Relaxed crystal structures

BaMn2As2 (P-3m1), relaxed in r2SCAN:
{"group": "P-3m1", "cell": {"a": 4.357, "c": 7.63}, "sites": [["Ba", "1a", 0, 0, 0], ["Mn", "2d", "1/3", "2/3", 0.387], ["As", "2d", "1/3", "2/3", 0.7168]]}
